Relaxed surfaces of TaWNC (Pmm2)

Miller indices refer to the conventional cell with roughly a = 2.9 Å, b = 2.9 Å, c = 10.1 Å. A slab's termination, or an adsorbate's site, needn't be the most stable one. Unless it was free, the lattice is the bulk crystal's, which may come from another functional.

A (001) slab (4 C, 4 N, 4 Ta and 4 W atoms), relaxed in r2SCAN with the first 8 atoms held:
16
Lattice="2.8581 0 0 0 2.9304 0 0 0 33.4783" pbc="T T F"
Ta 0 1.465 12.495
N 1.429 0 13.375
Ta 0 0 15.055
N 1.429 1.465 15.898
W 0 1.465 17.58
C 1.429 0 18.397
W 0 0 20.082
C 1.429 1.465 20.915
W 0 1.465 7.496
C 1.429 0 8.249
W 0 0 9.947
C 1.429 1.465 10.788
Ta 0 1.465 22.633
N 1.429 0 23.5
Ta 0 0 25.257
N 1.429 1.465 25.85

A (102) slab (10 C, 10 N, 10 Ta and 10 W atoms), relaxed in r2SCAN with the first 16 atoms held:
40
Lattice="2.8581 0 0 0 11.7031 0 0 0 25.9158" pbc="T T F"
Ta 0 2.955 10.843
W 0 5.891 10.838
Ta 0 0.007 10.856
W 0 8.79 10.853
N 1.429 0.01 12.547
C 1.429 5.903 12.523
C 1.429 8.817 12.53
N 1.429 2.928 12.552
Ta 0 1.474 13.393
Ta 0 4.423 13.38
W 0 7.358 13.374
W 0 10.258 13.389
N 1.429 1.477 15.084
N 1.429 4.395 15.088
C 1.429 7.371 15.059
C 1.429 10.284 15.067
N 1.429 8.778 7.645
N 1.429 11.672 7.623
C 1.429 2.985 7.731
C 1.429 5.914 7.724
Ta 0 1.416 8.243
W 0 4.437 8.29
W 0 7.362 8.322
Ta 0 10.234 8.26
N 1.429 1.455 10
C 1.429 4.441 10.008
C 1.429 7.348 10.018
N 1.429 10.244 10.008
W 0 0.012 15.928
Ta 0 2.948 15.932
Ta 0 5.895 15.939
W 0 8.818 15.903
C 1.429 0.038 17.628
N 1.429 2.96 17.593
N 1.429 5.868 17.639
C 1.429 8.826 17.597
W 0 1.505 18.367
W 0 10.263 18.362
Ta 0 4.385 18.491
Ta 0 7.38 18.469
